Relaxed structures from a DFT study of SiH2(NHtBu)2 adsorbed on hydroxylated hexagonal La2O3(0001), with 10.0 OH per nm²

They can include metastable forms and reference structures, such as a clean host or a free molecule. Learned potentials proposed many of the starting structures, and made any amorphous part.

A slab (C8H34La36N2O60Si), relaxed in r2SCAN+rVV10 with the first 45 atoms held:
141
Lattice="11.7859 0 0 -5.893 10.2069 0 0 0 36" pbc="T T F"
O 1.963 1.134 5
O 5.891 1.134 5
O 9.82 1.134 5
O -0.001 4.536 5
O 3.927 4.536 5
O 7.856 4.536 5
O -1.966 7.938 5
O 1.963 7.938 5
O 5.891 7.938 5
La -0.001 2.267 5.603
La 3.928 2.267 5.603
La 7.856 2.267 5.603
La -1.965 5.67 5.603
La 1.963 5.67 5.603
La 5.892 5.67 5.603
La -3.93 9.072 5.603
La -0.001 9.072 5.603
La 3.928 9.072 5.603
O 3.926 0 7.106
O 7.855 0 7.106
O 11.784 0 7.106
O 1.962 3.402 7.106
O 5.891 3.402 7.106
O 9.82 3.402 7.106
O -0.002 6.805 7.106
O 3.926 6.805 7.106
O 7.855 6.805 7.106
La 1.96 1.131 8.585
La 5.888 1.131 8.585
La 9.817 1.131 8.585
La -0.005 4.533 8.585
La 3.924 4.533 8.585
La 7.853 4.533 8.585
La -1.969 7.936 8.585
La 1.96 7.936 8.585
La 5.888 7.936 8.585
O -0.004 2.265 9.241
O 3.924 2.265 9.241
O 7.853 2.265 9.241
O -1.968 5.668 9.241
O 1.96 5.668 9.241
O 5.889 5.668 9.241
O -3.933 9.07 9.241
O -0.004 9.07 9.241
O 3.924 9.07 9.241
O 5.876 1.052 11.004
O 1.883 1.153 11.041
O 9.899 1.18 11.046
O 5.888 7.937 10.965
O 3.969 4.574 11.113
O 7.788 4.576 11.076
O -1.911 7.87 11.121
O 1.939 7.905 11.134
O -0.005 4.56 11.231
La 3.897 2.211 11.674
La 7.852 2.216 11.684
La 5.888 5.779 11.719
La -3.954 9.07 11.732
La -0.003 9.081 11.66
La 3.982 9.114 11.744
La 0.003 2.262 11.81
La -2.058 5.622 11.757
La 2.03 5.642 11.757
O 5.836 2.785 13.19
O 2.467 3.177 13.303
O 9.18 3.263 13.331
O -3.997 7.142 13.317
O 4.041 7.246 13.291
O 6.033 9.885 13.25
O 3.643 0.088 13.381
O 8.152 0.248 13.378
H 5.91 3.647 13.665
O 0.05 8.682 13.991
O 5.873 5.21 14.217
O -1.612 5.828 14.16
O 1.722 5.779 14.168
O -0.085 2.418 14.386
La 1.892 1.212 14.676
La 5.894 7.811 14.735
La 5.861 0.788 14.777
La 3.726 4.588 14.774
La 8.077 4.732 14.828
La 9.625 1.427 14.851
La -2.009 8.02 14.873
La 2.103 7.993 14.877
La -0.014 4.648 15.271
O 4.022 2.265 15.618
O 7.342 2.515 15.678
O -4.108 9.322 15.845
O 4.345 9.435 15.775
O 3.941 6.59 16.219
O -3.824 6.665 16.335
O 0.174 6.96 16.311
O -2.018 3.593 16.352
O 1.716 9.942 16.366
H 2.015 4.124 16.517
O -1.143 9.646 16.539
H 7.555 2.355 16.604
H 3.995 2.488 16.565
H -4.041 8.785 16.642
H 3.798 9.431 16.571
H -0.051 7.619 16.979
H -1.837 10.112 17.016
H 3.941 6.909 17.126
H 1.044 9.83 17.051
O 1.509 2.03 17.175
H -1.774 3.595 17.282
H 7.995 6.48 17.278
H 6.218 3.964 17.533
H 3.798 4.846 17.613
H 1.307 1.317 17.788
H 0.725 5.504 17.839
Si 1.938 3.481 18.015
N 3.648 3.941 18.052
H 5.264 1.755 18.232
N 0.572 4.581 18.25
H -1.961 5.434 18.296
C 5.982 4.348 18.53
H 5.856 5.433 18.455
H -0.948 6.73 18.932
H -1.522 2.998 19.055
C 4.704 3.689 19.055
C 4.93 2.182 19.183
H 6.829 4.148 19.192
C -1.37 5.748 19.161
H 1.909 2.778 19.363
H 4.008 1.679 19.48
C -0.261 4.737 19.466
H 5.692 1.969 19.936
C -0.894 3.4 19.855
H -2.035 5.856 20.021
H -0.13 2.658 20.087
H 4.133 5.346 20.335
C 4.353 4.279 20.424
H 1.051 6.206 20.37
C 0.572 5.261 20.641
H -1.526 3.529 20.737
H 3.475 3.783 20.838
H 1.352 4.546 20.902
H 5.181 4.156 21.128
H -0.05 5.434 21.523

A slab (C8H34La36N2O60Si), relaxed in r2SCAN+rVV10 with the first 45 atoms held:
141
Lattice="11.7859 0 0 -5.893 10.2069 0 0 0 36" pbc="T T F"
O 1.963 1.134 5
O 5.891 1.134 5
O 9.82 1.134 5
O -0.001 4.536 5
O 3.927 4.536 5
O 7.856 4.536 5
O -1.966 7.938 5
O 1.963 7.938 5
O 5.891 7.938 5
La -0.001 2.267 5.603
La 3.928 2.267 5.603
La 7.856 2.267 5.603
La -1.965 5.67 5.603
La 1.963 5.67 5.603
La 5.892 5.67 5.603
La -3.93 9.072 5.603
La -0.001 9.072 5.603
La 3.928 9.072 5.603
O 3.926 0 7.106
O 7.855 0 7.106
O 11.784 0 7.106
O 1.962 3.402 7.106
O 5.891 3.402 7.106
O 9.82 3.402 7.106
O -0.002 6.805 7.106
O 3.926 6.805 7.106
O 7.855 6.805 7.106
La 1.96 1.131 8.585
La 5.888 1.131 8.585
La 9.817 1.131 8.585
La -0.005 4.533 8.585
La 3.924 4.533 8.585
La 7.853 4.533 8.585
La -1.969 7.936 8.585
La 1.96 7.936 8.585
La 5.888 7.936 8.585
O -0.004 2.265 9.241
O 3.924 2.265 9.241
O 7.853 2.265 9.241
O -1.968 5.668 9.241
O 1.96 5.668 9.241
O 5.889 5.668 9.241
O -3.933 9.07 9.241
O -0.004 9.07 9.241
O 3.924 9.07 9.241
O 5.888 1.044 11.012
O 1.891 1.167 11.045
O 9.889 1.177 11.04
O 5.885 7.942 10.957
O 3.984 4.566 11.102
O 7.784 4.567 11.091
O -1.923 7.885 11.114
O 1.934 7.898 11.141
O -0.01 4.559 11.253
La 3.915 2.212 11.679
La 7.859 2.218 11.688
La 2.042 5.627 11.735
La 5.894 5.793 11.737
La -3.968 9.081 11.749
La -0.008 9.069 11.661
La 3.987 9.111 11.747
La -0.007 2.248 11.8
La -2.069 5.641 11.756
O 5.866 2.749 13.228
O 5.997 9.873 13.25
O 2.499 3.198 13.316
O 9.208 3.232 13.345
O -4.066 7.157 13.275
O 4.05 7.291 13.328
O 3.629 0.154 13.421
O 8.176 0.205 13.417
H 5.879 3.633 13.677
O 0.023 8.678 13.999
O 1.711 5.804 14.109
O -1.689 5.857 14.13
O 5.85 5.178 14.219
O -0.075 2.361 14.352
La 1.952 1.309 14.707
La 5.907 0.767 14.787
La 3.686 4.596 14.847
La 8.058 4.697 14.822
La 5.914 7.829 14.754
La 2.087 7.974 14.841
La 9.665 1.393 14.856
La -2.02 8.008 14.965
La -0.013 4.631 15.156
O 4.163 2.253 15.726
O 7.42 2.477 15.753
O -4.042 9.398 15.883
O 4.506 9.529 16.019
O 7.91 6.604 16.243
O 3.874 6.655 16.174
O 0.052 6.882 16.268
O -1.883 3.583 16.399
O 1.883 3.653 16.383
O 1.776 9.883 16.39
H 3.722 9.45 16.587
O -1.085 9.66 16.599
H 7.565 2.225 16.671
H 4.072 2.272 16.684
H -4.286 9.247 16.808
H -1.854 10.083 16.993
H 3.933 6.772 17.126
H -0.013 7.363 17.098
H 1.09 9.754 17.059
H -3.834 6.834 17.186
H 1.965 3.567 17.335
H 9.642 3.58 17.323
H 0.01 1.437 17.383
H 5.539 9.29 17.67
H 1.67 1.245 17.981
H -1.806 5.859 18.071
C 0.632 1.417 18.283
H 7.699 4.761 18.352
H 5.561 6.717 18.362
N 6.112 9.239 18.521
H 9.852 0.631 18.849
H 0.563 2.401 18.753
H -3.18 8.081 19.142
C 0.175 0.318 19.241
C -1.748 5.973 19.156
N -3.796 7.276 19.159
Si 6.306 7.683 19.209
C 7.819 4.86 19.434
H -1.151 6.865 19.37
H -1.219 5.112 19.572
C 10.531 0.612 19.706
H 8.311 3.966 19.822
C -3.141 6.103 19.768
H 6.823 4.908 19.882
H 2.146 0.087 20.117
H 10.47 1.577 20.217
C 1.119 0.276 20.44
H 4.294 10.043 20.394
H 5.747 7.576 20.591
H 1.101 1.233 20.966
H -5.065 9.708 21.152
C -3.029 6.264 21.288
H -2.449 7.158 21.531
H -2.53 5.403 21.739
H 7.77 6.365 21.741

A slab (C8H34La36N2O60Si), relaxed in r2SCAN+rVV10 with the first 45 atoms held:
141
Lattice="11.7859 0 0 -5.893 10.2069 0 0 0 36" pbc="T T F"
O 1.963 1.134 5
O 5.891 1.134 5
O 9.82 1.134 5
O -0.001 4.536 5
O 3.927 4.536 5
O 7.856 4.536 5
O -1.966 7.938 5
O 1.963 7.938 5
O 5.891 7.938 5
La -0.001 2.267 5.603
La 3.928 2.267 5.603
La 7.856 2.267 5.603
La -1.965 5.67 5.603
La 1.963 5.67 5.603
La 5.892 5.67 5.603
La -3.93 9.072 5.603
La -0.001 9.072 5.603
La 3.928 9.072 5.603
O 3.926 0 7.106
O 7.855 0 7.106
O 11.784 0 7.106
O 1.962 3.402 7.106
O 5.891 3.402 7.106
O 9.82 3.402 7.106
O -0.002 6.805 7.106
O 3.926 6.805 7.106
O 7.855 6.805 7.106
La 1.96 1.131 8.585
La 5.888 1.131 8.585
La 9.817 1.131 8.585
La -0.005 4.533 8.585
La 3.924 4.533 8.585
La 7.853 4.533 8.585
La -1.969 7.936 8.585
La 1.96 7.936 8.585
La 5.888 7.936 8.585
O -0.004 2.265 9.241
O 3.924 2.265 9.241
O 7.853 2.265 9.241
O -1.968 5.668 9.241
O 1.96 5.668 9.241
O 5.889 5.668 9.241
O -3.933 9.07 9.241
O -0.004 9.07 9.241
O 3.924 9.07 9.241
O 5.863 1.05 11.005
O 1.891 1.155 11.041
O 9.879 1.186 11.043
O 5.892 7.934 10.955
O 3.975 4.563 11.112
O 7.781 4.578 11.067
O -1.888 7.863 11.132
O 1.946 7.915 11.14
O -0.003 4.566 11.247
La 3.898 2.215 11.674
La 7.832 2.219 11.695
La 5.886 5.78 11.727
La -3.944 9.058 11.7
La 0.01 9.085 11.689
La 3.993 9.116 11.74
La -0.013 2.261 11.777
La -2.064 5.615 11.774
La 2.045 5.65 11.758
O -5.69 9.867 13.219
O 5.783 2.742 13.252
O 2.465 3.167 13.339
O 9.143 3.302 13.319
O -3.959 7.126 13.302
O 4.08 7.274 13.27
O 3.639 0.05 13.38
O 8.123 0.265 13.377
H 5.917 3.623 13.684
O 1.779 5.784 14.132
O 0.051 8.66 14.053
O 5.888 5.186 14.212
O -1.554 5.849 14.206
O -0.135 2.386 14.295
La 1.836 1.168 14.582
La 5.918 7.799 14.735
La 3.746 4.535 14.833
La -2.067 8.043 14.826
La 5.835 0.772 14.85
La 9.572 1.45 14.872
La 8.105 4.748 14.865
La 2.156 7.999 14.887
La 0.071 4.591 15.187
O 7.313 2.55 15.702
O 4.42 9.494 15.709
O 3.9 2.197 15.757
O -4.105 9.356 15.843
O 4.027 6.684 16.13
O -1.977 3.595 16.315
O -3.828 6.676 16.322
O 1.749 9.998 16.333
O 0.628 6.781 16.533
H 7.544 2.42 16.628
H 4.002 9.398 16.572
O -1.134 9.538 16.56
H 3.781 2.232 16.722
H 1.228 2.468 16.66
H -4.083 9.014 16.74
O 2.176 4.508 16.9
H 1.921 5.431 17.093
H 4.002 6.705 17.09
H 0.172 7.438 17.073
H 1.166 9.828 17.082
H -1.797 9.979 17.099
H -1.525 3.643 17.17
H 4.839 4.729 17.332
H -3.798 6.652 17.282
H 5.571 3.14 17.644
Si 1.524 3.184 17.998
C 5.242 4.072 18.104
H 0.29 5.215 18.161
N 0.16 4.238 18.411
H 6.119 4.581 18.516
H -2.297 5.264 18.574
H 0.995 1.969 18.763
H 9.606 2.762 18.778
N 3.1 2.942 18.756
H 3.122 5.683 18.979
C 4.211 3.812 19.207
H 3.008 2.168 19.398
C -1.706 5.346 19.491
H -1.169 6.299 19.468
C -1.528 2.868 19.649
C -0.728 4.173 19.598
H -0.867 2.005 19.69
C 3.694 5.152 19.742
H 5.318 2.117 19.983
H 4.523 5.791 20.058
C 4.923 3.071 20.341
H -2.387 5.362 20.345
H 9.623 2.865 20.539
H 3.037 4.992 20.599
H 5.756 3.662 20.729
C 0.091 4.308 20.886
H 0.639 5.253 20.887
H 0.814 3.492 20.957
H 4.232 2.875 21.165
H -0.551 4.28 21.77

A slab (C8H34La36N2O60Si), relaxed in r2SCAN+rVV10 with the first 45 atoms held:
141
Lattice="11.7859 0 0 -5.893 10.2069 0 0 0 36" pbc="T T F"
O 1.963 1.134 5
O 5.891 1.134 5
O 9.82 1.134 5
O -0.001 4.536 5
O 3.927 4.536 5
O 7.856 4.536 5
O -1.966 7.938 5
O 1.963 7.938 5
O 5.891 7.938 5
La -0.001 2.267 5.603
La 3.928 2.267 5.603
La 7.856 2.267 5.603
La -1.965 5.67 5.603
La 1.963 5.67 5.603
La 5.892 5.67 5.603
La -3.93 9.072 5.603
La -0.001 9.072 5.603
La 3.928 9.072 5.603
O 3.926 0 7.106
O 7.855 0 7.106
O 11.784 0 7.106
O 1.962 3.402 7.106
O 5.891 3.402 7.106
O 9.82 3.402 7.106
O -0.002 6.805 7.106
O 3.926 6.805 7.106
O 7.855 6.805 7.106
La 1.96 1.131 8.585
La 5.888 1.131 8.585
La 9.817 1.131 8.585
La -0.005 4.533 8.585
La 3.924 4.533 8.585
La 7.853 4.533 8.585
La -1.969 7.936 8.585
La 1.96 7.936 8.585
La 5.888 7.936 8.585
O -0.004 2.265 9.241
O 3.924 2.265 9.241
O 7.853 2.265 9.241
O -1.968 5.668 9.241
O 1.96 5.668 9.241
O 5.889 5.668 9.241
O -3.933 9.07 9.241
O -0.004 9.07 9.241
O 3.924 9.07 9.241
O 5.888 1.045 11.012
O 1.892 1.169 11.048
O 9.889 1.18 11.038
O 5.882 7.943 10.958
O 3.981 4.568 11.101
O 7.78 4.567 11.09
O -1.919 7.882 11.112
O 1.936 7.899 11.145
O -0.007 4.559 11.257
La 3.917 2.214 11.677
La 7.859 2.219 11.691
La 2.042 5.627 11.741
La 5.893 5.793 11.739
La -3.965 9.076 11.745
La -0.01 9.07 11.661
La 3.988 9.116 11.747
La -0.01 2.248 11.798
La -2.071 5.639 11.754
O 5.862 2.747 13.23
O 2.503 3.198 13.322
O -4.07 7.135 13.266
O 4.049 7.325 13.341
O 6.034 9.88 13.251
O 3.638 0.139 13.411
O 8.183 0.22 13.422
O 9.195 3.24 13.351
H 5.868 3.632 13.679
O 0.036 8.68 13.998
O 1.73 5.794 14.124
O -1.678 5.865 14.121
O 5.822 5.176 14.222
O -0.097 2.364 14.351
La 1.931 1.293 14.671
La 5.907 0.767 14.79
La 8.049 4.716 14.812
La 5.916 7.832 14.762
La 2.095 7.973 14.845
La 9.641 1.407 14.884
La 3.679 4.575 14.88
La -2.007 8.01 14.958
La -0.016 4.63 15.153
O 4.148 2.228 15.733
O 7.398 2.499 15.753
O -4.021 9.399 15.874
O 4.575 9.563 16.032
O 7.907 6.611 16.242
O 3.876 6.661 16.184
O 0.07 6.884 16.261
O -1.92 3.645 16.388
O 1.84 3.578 16.4
O 1.808 9.906 16.368
H 3.808 9.446 16.615
O -1.062 9.64 16.609
H 4.024 2.238 16.686
H 7.537 2.281 16.68
H -4.267 9.271 16.8
H -1.816 10.088 17.004
H 3.957 6.798 17.131
H -0.009 7.382 17.08
H 1.144 9.785 17.06
H -3.833 6.884 17.172
H 9.637 3.644 17.321
H 1.918 3.481 17.351
H -0.121 1.773 17.483
H 5.642 9.633 17.71
H 2.274 1.073 17.856
H -1.787 5.964 18.086
H 5.612 7.095 18.296
H 7.725 4.961 18.55
C -0.299 1.694 18.559
N 6.199 9.554 18.567
H 10.438 1.427 18.715
C 2.079 1.035 18.931
H -3.059 8.3 18.921
H -0.12 2.682 18.992
C -1.683 6.191 19.15
N -3.703 7.541 19.109
C 0.615 0.646 19.189
H -1.064 7.089 19.245
Si 6.409 7.98 19.187
H 2.762 0.309 19.379
H 2.308 2.015 19.36
C 7.872 5.167 19.613
H -1.153 5.368 19.635
C -3.047 6.414 19.798
H 8.348 4.303 20.081
H 6.89 5.293 20.077
H 5.894 7.786 20.573
C 0.378 0.587 20.697
H 11.127 0.325 20.913
H 0.601 1.552 21.157
H -4.871 10.046 21.168
C -2.869 6.715 21.29
H -2.255 7.608 21.424
H -2.378 5.884 21.803
H -3.835 6.89 21.768

The free adsorbate (C8H22N2Si), relaxed in r2SCAN+rVV10:
33
C8H22N2Si
Si -0.349 -0.698 -1.004
H -0.933 -0.864 -2.369
H -0.6 -1.96 -0.257
C 3.587 0.341 -0.837
C 2.462 -0.605 -0.421
C 2.063 -0.322 1.025
C 2.936 -2.058 -0.546
N 1.308 -0.366 -1.304
H 4.473 0.19 -0.217
H 3.872 0.165 -1.878
H 3.266 1.379 -0.742
H 1.251 -0.978 1.348
H 2.915 -0.493 1.684
H 1.728 0.709 1.142
H 3.804 -2.248 0.09
H 3.217 -2.279 -1.579
H 2.138 -2.744 -0.257
H 1.573 -0.43 -2.277
C -2.927 -0.567 0.87
C -2.349 0.784 0.459
C -2.255 1.691 1.687
C -3.26 1.433 -0.59
N -0.996 0.596 -0.077
H -3.042 -1.231 0.01
H -2.281 -1.061 1.598
H -3.912 -0.429 1.317
H -1.623 1.233 2.449
H -1.817 2.656 1.417
H -3.243 1.878 2.113
H -3.332 0.801 -1.476
H -2.857 2.402 -0.897
H -4.267 1.594 -0.197
H -0.554 1.483 -0.284
